Relaxed structures: amorphous Si51Y37P12 oxide

A learned potential made each cell by melting and quenching, and DFT then relaxed it at 0 K.

A cell of the glass, with its volume free (O64P4Si18Y12), relaxed in r2SCAN+rVV10:
98
Lattice="10.9704 0 0 0 10.9704 0 0 0 10.9704" pbc="T T T"
Si 2.031 2.702 0.257
O 6.718 7.295 0.32
O 2.65 9.385 0.277
O 4.72 2.288 0.355
Si 6.134 8.799 0.599
Y 10.611 10.952 0.564
O 2.666 4 1.01
O 1.545 1.389 1.084
O 3.067 6.853 1.141
O 7.196 9.882 1.098
O 8.575 5.615 1.247
Si 3.225 8.416 1.447
O 4.869 8.748 1.627
O 6.538 1.335 1.716
Si 7.223 6.482 1.701
Si 4.995 1.787 1.877
O 8.781 3.264 1.996
O 8.857 0.627 2.173
P 9.345 4.713 2.238
O 10.827 4.705 2.152
O 6.11 5.459 2.246
Si 7.316 0.058 2.267
O 4.092 0.529 2.373
Y 3.863 5.128 2.635
O 10.95 10.113 2.58
O 7.647 7.622 2.721
O 4.961 3.071 2.829
O 2.683 8.994 2.863
Y 1.925 0.325 3.109
Si 9.128 2.003 3.093
O 10.688 1.981 3.403
O 8.884 5.094 3.677
O 2.037 5.552 3.748
O 10.722 7.827 3.658
O 6.755 10.604 3.707
Y 4.749 9.667 3.816
P 10.637 9.355 3.899
Y 0.843 3.818 4.02
Y 6.671 3.981 4.052
O 4.27 7.308 4.229
O 8.066 2.227 4.257
O 2.178 2.095 4.409
O 9.234 9.607 4.494
Y 8.607 7.251 4.597
O 4.496 4.563 4.741
Y 1.899 7.482 4.65
O 0.832 9.779 4.8
O 6.756 6.051 5
O 3.418 10.896 5.016
Si 5.532 7.078 5.239
O 6.228 8.562 5.166
Si 2.806 1.278 5.697
Si 4.415 3.796 6.134
O 0.41 4.276 6.088
Y 7.376 10.22 6.066
O 3.945 2.255 6.29
O 10.31 7.608 6.328
O 6.049 3.572 6.387
O 2.418 7.052 6.65
O 1.683 0.967 6.791
O 5.02 6.789 6.792
O 6.777 1.042 7.03
O 7.992 8.056 7.043
O 3.578 4.648 7.208
P 9.489 8.28 7.391
O 9.63 9.839 7.437
P 0.079 4.474 7.527
Si 3.531 6.269 7.45
Si 6.527 2.511 7.565
O 9.603 5.07 7.619
O 5.8 9.523 7.682
Y 0.046 0.577 7.938
O 7.948 3.112 8.043
O 10.839 3.004 8.185
O 1.051 5.195 8.392
Si 8.408 4.533 8.662
Y 6.14 7.307 8.652
O 3.327 9.435 8.663
O 5.42 2.797 8.76
O 9.695 7.678 8.799
O 7.292 5.608 8.861
Si 4.84 9.995 8.853
O 3.84 6.509 9.03
O 4.693 0.49 9.417
O 1.256 8.022 9.5
O 1.073 10.633 9.587
Si 2.097 9.396 9.706
Si 4.424 2.031 9.777
O 2.826 2.41 9.782
Si 10.352 2.969 9.822
O 10.005 1.414 9.944
O 9.207 4.065 10.007
Si 10.685 7.764 10.137
O 5.534 9.092 10.09
Y 1.944 5.722 10.435
O 0.667 3.444 10.651
O 10.939 6.378 10.844
O 10.147 9.018 10.95

A cell of the glass, with its volume free (O64P4Si18Y12), relaxed in r2SCAN+rVV10:
98
Lattice="10.9888 0 0 0 10.9888 0 0 0 10.9888" pbc="T T T"
O 10.388 0.653 0.068
Si 9.049 3.71 0.219
O 8.679 7.06 0.192
O 6.425 5.922 0.53
Si 9.481 8.475 0.553
O 10.539 3.372 0.783
O 3.698 10.584 0.775
O 1.53 5.408 0.949
P 2.461 9.743 0.975
Si 6.774 9.747 1.122
O 8.355 9.434 1.248
O 6.555 0.359 1.338
Si 7.825 6.138 1.264
O 10.741 8.241 1.441
Y 0.534 1.535 1.534
O 8.602 4.706 1.528
Y 4.626 7.048 1.451
O 2.721 8.399 1.66
O 1.449 10.492 1.842
Y 4.696 1.21 1.869
O 5.831 8.733 1.887
O 3.615 4.487 2.085
P 2.071 4.951 2.259
O 7.808 6.845 2.699
O 1.374 3.672 2.775
O 9.801 1.882 3.049
Y 0.947 8.123 3.2
O 5.46 3.127 3.31
Y 10.235 4.107 3.301
O 2.13 6.093 3.254
Si 4.482 4.481 3.507
O 10.325 6.417 3.567
O 3.826 0.43 3.661
O 5.197 5.907 3.656
Si 8.796 6.703 3.966
O 10.589 9.527 4.234
O 8.299 10.66 4.182
Si 9 1.163 4.295
O 7.628 2.085 4.449
O 8.424 5.224 4.654
Si 6.163 2.615 4.75
O 3.642 4.253 4.855
O 8.44 7.98 4.868
Si 9.13 9.46 4.917
Si 3.843 0.665 5.227
O 1.96 9.133 5.166
O 0.23 3.665 5.3
O 10.043 1.168 5.511
O 5.044 1.77 5.515
O 6.372 3.946 5.653
O 2.413 1.203 5.819
Y 4.927 6.023 5.981
Si 7.778 4.697 6.07
Y 0.497 10.677 6.075
O 4.351 10.466 6.244
Y 2.296 3.319 6.352
O 3.459 7.394 6.506
Si 2.177 8.321 6.55
O 9.472 9.704 6.485
Si 10.471 3.975 6.72
O 10.43 5.581 6.745
O 8.83 3.659 6.757
O 6.609 9.637 6.789
O 7.115 5.873 6.929
O 0.671 7.752 6.893
O 3.712 4.84 7.41
P 5.427 10.372 7.362
O 2.199 9.507 7.719
O 0.523 3.412 7.844
Si 10.78 6.733 7.841
O 5.786 0.687 8.038
Y 8.274 9.076 8.145
O 9.286 7.194 8.283
O 4.733 9.474 8.444
O 3.514 2.858 8.642
O 0.313 10.799 8.703
P 4.103 4.364 8.835
O 6.598 7.714 8.904
O 8.629 0.196 9.045
O 5.605 4.421 8.994
O 0.692 6.228 9.042
Si 1.849 10.275 9.079
O 2.845 0.53 9.169
Y 7.529 5.794 9.187
Si 5.461 8.595 9.629
Si 10.019 10.825 9.781
O 9.301 4.606 9.885
O 3.253 4.929 9.926
Y 6.786 1.132 10.027
Si 3.281 1.859 9.978
Y 0.897 4.424 10.053
O 9.781 9.2 10.083
O 6.413 9.725 10.437
O 4.409 7.824 10.487
O 1.84 9.491 10.515
O 4.722 1.848 10.708
O 2.092 2.33 10.968
O 7.91 2.639 10.962

A cell of the glass, with its volume free (O64P4Si18Y12), relaxed in r2SCAN+rVV10:
98
Lattice="10.8703 0 0 0 10.8703 0 0 0 10.8703" pbc="T T T"
O 4.586 0.589 0.056
O 10.505 1.873 0.23
Si 5.58 4.43 0.225
O 4.298 3.428 0.277
Y 6.693 7.529 0.332
Si 10.03 0.366 0.427
Y 9.816 6.324 0.51
O 0.434 10.192 0.547
Y 2.305 4.316 0.891
O 7.914 9.241 1.019
O 0.077 4.713 1.487
O 9.24 0.293 1.85
O 6.073 4.546 1.817
Y 2.072 7.567 1.759
O 7.996 6.442 1.952
O 10.674 7.852 2.137
P 8.017 10.221 2.148
O 2.665 2.296 2.155
Y 4.696 1.183 2.269
O 8.634 3.861 2.258
O 6.815 0.144 2.497
Si 7.466 4.989 2.525
O 5.677 7.992 2.461
O 3.972 10.133 2.464
O 2.5 5.58 2.586
Si 10.199 3.975 2.715
O 0.156 2.638 3.087
Si 4.553 8.884 3.293
Si 1.695 2.201 3.427
O 8.577 9.341 3.371
O 3.239 7.942 3.539
Si 10.07 8.506 3.492
O 1.632 0.735 4.054
O 10.075 4.801 4.125
O 7.236 5.364 4.084
Y 6.998 7.565 4.225
O 0.246 9.459 4.207
O 7.205 2.63 4.413
O 4.726 1.443 4.547
O 9.476 7.344 4.477
O 2.35 3.214 4.569
Y 3.009 5.932 4.576
O 5.367 9.287 4.667
Si 10.405 6.097 5.122
O 1.051 6.48 5.125
Si 1.133 10.48 5.117
Si 5.919 2.243 5.239
O 4.993 6.647 5.197
Y 8.064 4.195 5.72
O 2.38 9.837 5.839
O 5.564 3.721 6.005
O 0.131 0.365 6.172
Si 2.291 2.999 6.199
Y 4.323 10.438 6.321
O 0.664 3.004 6.445
O 9.623 5.615 6.43
O 6.395 1.264 6.521
O 9.023 2.043 6.478
O 7.031 7.273 6.531
O 3.09 4.404 6.621
Si 5.406 7.156 6.672
Si 10.617 1.737 6.887
O 2.984 1.79 6.989
Si 4.65 4.318 7.245
Si 7.802 1.298 7.348
O 10.361 8.122 7.284
O 4.663 8.387 7.385
O 4.932 5.886 7.662
O 8.159 10.64 7.694
O 7.692 4.635 7.9
Y 8.596 6.8 8.105
O 1.852 7.452 8.118
P 0.474 7.976 8.402
O 10.658 1.692 8.493
O 4.771 3.439 8.529
O 4.505 10.862 8.592
O 7.732 2.164 8.688
O 0.654 9.473 8.994
Si 7.945 3.712 9.198
O 7.725 8.527 9.237
Si 7.981 10.08 9.22
Y 3.432 2.016 9.343
Y 3.642 7.243 9.377
O 10.631 7.187 9.525
Si 10.808 2.736 9.739
O 9.564 3.824 9.654
O 1.446 3.302 9.838
O 1.98 0.454 9.867
P 5.154 10.46 9.921
O 6.659 10.817 9.862
O 9.198 10.705 10.057
O 8.131 6.184 10.172
P 1.456 9.996 10.237
O 5.034 8.97 10.264
O 6.9 3.78 10.416
O 5.208 5.94 10.583
O 2.405 8.921 10.697
O 2.374 6.298 10.868
